Relaxed structures: Ti8CN4

In Ti8CN4, one Ti atom in 16 (site 1 of 4) was replaced by Mn, Sn or W. All runs used one cell of 26 atoms, in which the atoms and the lattice relaxed.

Ti8CN4 (P-4m2), relaxed in r2SCAN+rVV10:
{"group": "P-4m2", "cell": {"a": 4.191, "c": 8.598}, "sites": [["C", "1a", 0, 0, 0], ["N", "1b", 0.5, 0.5, 0], ["N", "1d", 0, 0, 0.5], ["N", "2g", 0, 0.5, 0.7506], ["Ti", "2e", 0, 0, 0.2567], ["Ti", "2f", 0.5, 0.5, 0.2405], ["Ti", "2g", 0, 0.5, 0.5147], ["Ti", "2g", 0, 0.5, 0.9833]]}

Mn substituting for Ti (site 1 of 4) in Ti8CN4 (P-4m2), 1 in 16, spin-polarized, relaxed in r2SCAN:
26
Lattice="4.1921 -4.2003 0 -4.1921 -4.2003 0 0 4.2003 -8.5854" pbc="T T T"
C 0 -4.2 -8.566
N -2.096 -2.1 -8.58
N 2.096 -2.1 -8.58
C 0 0 -8.583
Ti 0 -2.107 -8.432
Ti 0 2.107 -8.432
Ti -2.096 -2.1 -6.513
Ti 2.096 -2.1 -6.513
Mn 0 -4.2 -6.436
N 0 -2.112 -6.436
Ti 0 0 -6.37
N 0 2.112 -6.436
Ti 0 -2.116 -4.423
Ti 0 2.116 -4.423
N 0 -4.2 -4.304
N 0 0 -4.295
Ti -2.083 -4.2 -4.18
Ti 2.083 -4.2 -4.18
Ti 0 -4.2 -2.189
Ti 0 0 -2.22
N -2.096 -4.2 -2.141
N 2.096 -4.2 -2.141
Ti -2.096 -2.1 -2.066
Ti 2.096 -2.1 -2.066
Ti -2.095 -4.2 -0.139
Ti 2.095 -4.2 -0.139

Mn substituting for Ti (site 1 of 4) in Ti8CN4 (P-4m2), 1 in 16, spin-polarized, relaxed in PBEsol:
26
Lattice="4.1976 -4.1302 0 -4.1976 -4.1302 0 0 4.1302 -8.4513" pbc="T T T"
C 0 -4.13 -8.403
N -2.099 -2.065 -8.438
N 2.099 -2.065 -8.438
Ti 0 -2.077 -8.298
Ti 0 2.077 -8.298
Ti -2.099 -2.065 -6.405
Ti 2.099 -2.065 -6.405
Mn 0 -4.13 -6.327
N 0 -2.11 -6.337
Ti 0 0 -6.273
N 0 2.11 -6.337
Ti 0 -2.085 -4.363
Ti 0 2.085 -4.363
N 0 -4.13 -4.266
N 0 0 -4.225
Ti -2.094 -4.13 -4.138
Ti 2.094 -4.13 -4.138
Ti 0 -4.13 -2.165
Ti 0 0 -2.166
N -2.096 -4.13 -2.116
N 2.096 -4.13 -2.116
Ti -2.099 -2.065 -2.033
Ti 2.099 -2.065 -2.033
Ti -2.093 -4.13 -0.117
Ti 2.093 -4.13 -0.117
C 0 -4.13 -0.002

Mn substituting for Ti (site 1 of 4) in Ti8CN4 (P-4m2), 1 in 16, spin-polarized, relaxed in r2SCAN+rVV10:
26
Lattice="4.1885 -4.1869 0 -4.1885 -4.1869 0 0 4.1869 -8.5603" pbc="T T T"
N -2.094 -2.093 -8.554
N 2.094 -2.093 -8.554
C 0 0 -8.559
C 0 -4.187 -8.538
Ti 0 -2.101 -8.41
Ti 0 2.101 -8.41
Ti -2.094 -2.093 -6.489
Ti 2.094 -2.093 -6.489
Mn 0 -4.187 -6.417
N 0 -2.112 -6.418
Ti 0 0 -6.351
N 0 2.112 -6.418
Ti 0 -2.108 -4.405
Ti 0 2.108 -4.405
N 0 -4.187 -4.298
N 0 0 -4.282
Ti -2.083 -4.187 -4.173
Ti 2.083 -4.187 -4.173
Ti 0 -4.187 -2.183
Ti 0 0 -2.211
N -2.094 -4.187 -2.135
N 2.094 -4.187 -2.135
Ti -2.094 -2.093 -2.063
Ti 2.094 -2.093 -2.063
Ti -2.092 -4.187 -0.135
Ti 2.092 -4.187 -0.135

Sn substituting for Ti (site 1 of 4) in Ti8CN4 (P-4m2), 1 in 16, relaxed in r2SCAN:
26
Lattice="4.1814 -4.2703 0 -4.1814 -4.2703 0 0 4.2703 -8.6673" pbc="T T T"
C 0 0 -8.653
Ti 0 -2.075 -8.559
Ti 0 2.075 -8.559
Ti -2.091 -2.135 -6.558
Ti 2.091 -2.135 -6.558
Sn 0 -4.27 -6.498
N 0 -2.042 -6.507
N 0 2.042 -6.507
Ti 0 0 -6.446
Ti 0 -2.089 -4.414
Ti 0 2.089 -4.414
N 0 0 -4.344
Ti -2.05 -4.27 -4.201
N 0 -4.27 -4.247
Ti 2.05 -4.27 -4.201
N -2.092 -4.27 -2.16
Ti 0 -4.27 -2.187
N 2.092 -4.27 -2.16
Ti 0 0 -2.241
Ti -2.091 -2.135 -2.089
Ti 2.091 -2.135 -2.089
Ti -2.12 -4.27 -0.153
Ti 2.12 -4.27 -0.153
C 0 0 -0.092
N -2.091 -2.135 -0.008
N 2.091 -2.135 -0.008

Sn substituting for Ti (site 1 of 4) in Ti8CN4 (P-4m2), 1 in 16, relaxed in PBEsol:
26
Lattice="4.1551 -4.2419 0 -4.1551 -4.2419 0 0 4.2419 -8.6115" pbc="T T T"
C 0 0 -8.599
Ti 0 -2.066 -8.498
Ti 0 2.066 -8.498
Sn 0 -4.242 -6.463
Ti -2.078 -2.121 -6.53
Ti 2.078 -2.121 -6.53
N 0 -2.028 -6.457
N 0 2.028 -6.457
Ti 0 0 -6.406
Ti 0 -2.074 -4.391
Ti 0 2.074 -4.391
N 0 0 -4.314
Ti -2.037 -4.242 -4.166
N 0 -4.242 -4.219
Ti 2.037 -4.242 -4.166
Ti 0 -4.242 -2.171
Ti 0 0 -2.228
N -2.078 -4.242 -2.149
N 2.078 -4.242 -2.149
Ti -2.078 -2.121 -2.064
Ti 2.078 -2.121 -2.064
Ti -2.104 -4.242 -0.153
Ti 2.104 -4.242 -0.153
C 0 0 -0.101
N -2.078 -2.121 -0.009
N 2.078 -2.121 -0.009

Sn substituting for Ti (site 1 of 4) in Ti8CN4 (P-4m2), 1 in 16, relaxed in r2SCAN+rVV10:
26
Lattice="4.1737 -4.2611 0 -4.1737 -4.2611 0 0 4.2611 -8.6436" pbc="T T T"
C 0 0 -8.629
Ti 0 -2.072 -8.539
Ti 0 2.072 -8.539
Sn 0 -4.261 -6.481
Ti -2.087 -2.131 -6.537
Ti 2.087 -2.131 -6.537
N 0 -2.041 -6.488
N 0 2.041 -6.488
Ti 0 0 -6.429
Ti 0 -2.086 -4.397
Ti 0 2.086 -4.397
N 0 0 -4.332
Ti -2.048 -4.261 -4.194
N 0 -4.261 -4.24
Ti 2.048 -4.261 -4.194
N -2.089 -4.261 -2.154
Ti 0 -4.261 -2.182
N 2.089 -4.261 -2.154
Ti 0 0 -2.234
Ti -2.087 -2.131 -2.087
Ti 2.087 -2.131 -2.087
Ti -2.115 -4.261 -0.149
Ti 2.115 -4.261 -0.149
C 0 0 -0.09
N -2.087 -2.131 -0.008
N 2.087 -2.131 -0.008

Sn substituting for Ti (site 1 of 4) in Ti8CN4 (P-4m2), 1 in 16, relaxed in HSE06:
26
Lattice="4.1486 -4.2548 0 -4.1486 -4.2548 0 0 4.2548 -8.6168" pbc="T T T"
C 0 0 -8.598
Ti 0 -2.067 -8.508
Ti 0 2.067 -8.508
Sn 0 -4.255 -6.464
Ti -2.074 -2.127 -6.521
Ti 2.074 -2.127 -6.521
N 0 -2.037 -6.472
N 0 2.037 -6.472
Ti 0 0 -6.417
Ti 0 -2.083 -4.391
Ti 0 2.083 -4.391
N 0 0 -4.321
Ti -2.034 -4.255 -4.173
N 0 -4.255 -4.226
Ti 2.034 -4.255 -4.173
Ti 0 -4.255 -2.168
Ti 0 0 -2.223
N -2.077 -4.255 -2.144
N 2.077 -4.255 -2.144
Ti -2.074 -2.127 -2.077
Ti 2.074 -2.127 -2.077
Ti -2.102 -4.255 -0.152
Ti 2.102 -4.255 -0.152
C 0 0 -0.084
N -2.074 -2.127 -0.012
N 2.074 -2.127 -0.012

W substituting for Ti (site 1 of 4) in Ti8CN4 (P-4m2), 1 in 16, relaxed in r2SCAN:
26
Lattice="4.244 -4.1688 0 -4.244 -4.1688 0 0 4.1688 -8.568" pbc="T T T"
N -2.122 -2.084 -8.563
N 2.122 -2.084 -8.563
Ti 0 -2.076 -8.424
Ti 0 2.076 -8.424
Ti -2.122 -2.084 -6.499
Ti 2.122 -2.084 -6.499
W 0 -4.169 -6.399
N 0 -2.056 -6.432
Ti 0 0 -6.357
N 0 2.056 -6.432
Ti 0 -2.076 -4.411
Ti 0 2.076 -4.411
N 0 -4.169 -4.268
N 0 0 -4.278
Ti -2.121 -4.169 -4.179
Ti 2.121 -4.169 -4.179
Ti 0 -4.169 -2.2
Ti 0 0 -2.187
N -2.119 -4.169 -2.141
N 2.119 -4.169 -2.141
Ti -2.122 -2.084 -2.059
Ti 2.122 -2.084 -2.059
Ti -2.118 -4.169 -0.131
Ti 2.118 -4.169 -0.131
C 0 -4.169 -0.012
C 0 0 -0.003

W substituting for Ti (site 1 of 4) in Ti8CN4 (P-4m2), 1 in 16, relaxed in PBEsol:
26
Lattice="4.2027 -4.1529 0 -4.2027 -4.1529 0 0 4.1529 -8.5134" pbc="T T T"
N -2.101 -2.076 -8.51
N 2.101 -2.076 -8.51
Ti 0 -2.069 -8.372
Ti 0 2.069 -8.372
Ti -2.101 -2.076 -6.466
Ti 2.101 -2.076 -6.466
W 0 -4.153 -6.354
N 0 -2.052 -6.388
N 0 2.052 -6.388
Ti 0 0 -6.323
Ti 0 -2.068 -4.382
Ti 0 2.068 -4.382
N 0 0 -4.253
N 0 -4.153 -4.241
Ti -2.102 -4.153 -4.145
Ti 2.102 -4.153 -4.145
Ti 0 -4.153 -2.186
Ti 0 0 -2.174
N -2.099 -4.153 -2.129
N 2.099 -4.153 -2.129
Ti -2.101 -2.076 -2.042
Ti 2.101 -2.076 -2.042
Ti -2.097 -4.153 -0.132
Ti 2.097 -4.153 -0.132
C 0 -4.153 -0.008
C 0 0 -0.001

W substituting for Ti (site 1 of 4) in Ti8CN4 (P-4m2), 1 in 16, relaxed in r2SCAN+rVV10:
26
Lattice="4.2357 -4.1612 0 -4.2357 -4.1612 0 0 4.1612 -8.5483" pbc="T T T"
N -2.118 -2.081 -8.543
N 2.118 -2.081 -8.543
Ti 0 -2.072 -8.408
Ti 0 2.072 -8.408
Ti -2.118 -2.081 -6.481
Ti 2.118 -2.081 -6.481
W 0 -4.161 -6.383
N 0 -2.052 -6.417
N 0 2.052 -6.417
Ti 0 0 -6.343
Ti 0 -2.073 -4.398
Ti 0 2.073 -4.398
N 0 -4.161 -4.257
N 0 0 -4.268
Ti -2.117 -4.161 -4.173
Ti 2.117 -4.161 -4.173
Ti 0 -4.161 -2.195
Ti 0 0 -2.182
N -2.115 -4.161 -2.136
N 2.115 -4.161 -2.136
Ti -2.118 -2.081 -2.057
Ti 2.118 -2.081 -2.057
Ti -2.114 -4.161 -0.128
Ti 2.114 -4.161 -0.128
C 0 -4.161 -0.011
C 0 0 -0.005

W substituting for Ti (site 1 of 4) in Ti8CN4 (P-4m2), 1 in 16, relaxed in HSE06:
26
Lattice="4.2463 -4.1275 0 -4.2463 -4.1275 0 0 4.1275 -8.5152" pbc="T T T"
N -2.123 -2.064 -8.509
N 2.123 -2.064 -8.509
Ti 0 -2.057 -8.365
Ti 0 2.057 -8.365
Ti -2.123 -2.064 -6.459
Ti 2.123 -2.064 -6.459
W 0 -4.128 -6.354
N 0 -2.028 -6.394
N 0 2.028 -6.394
Ti 0 0 -6.315
Ti 0 -2.059 -4.395
Ti 0 2.059 -4.395
N 0 0 -4.253
Ti -2.121 -4.128 -4.151
N 0 -4.128 -4.232
Ti 2.121 -4.128 -4.151
Ti 0 -4.128 -2.183
Ti 0 0 -2.175
N -2.118 -4.128 -2.128
N 2.118 -4.128 -2.128
Ti -2.123 -2.064 -2.038
Ti 2.123 -2.064 -2.038
Ti -2.121 -4.128 -0.137
Ti 2.121 -4.128 -0.137
C 0 -4.128 -0.018
C 0 0 -0.017
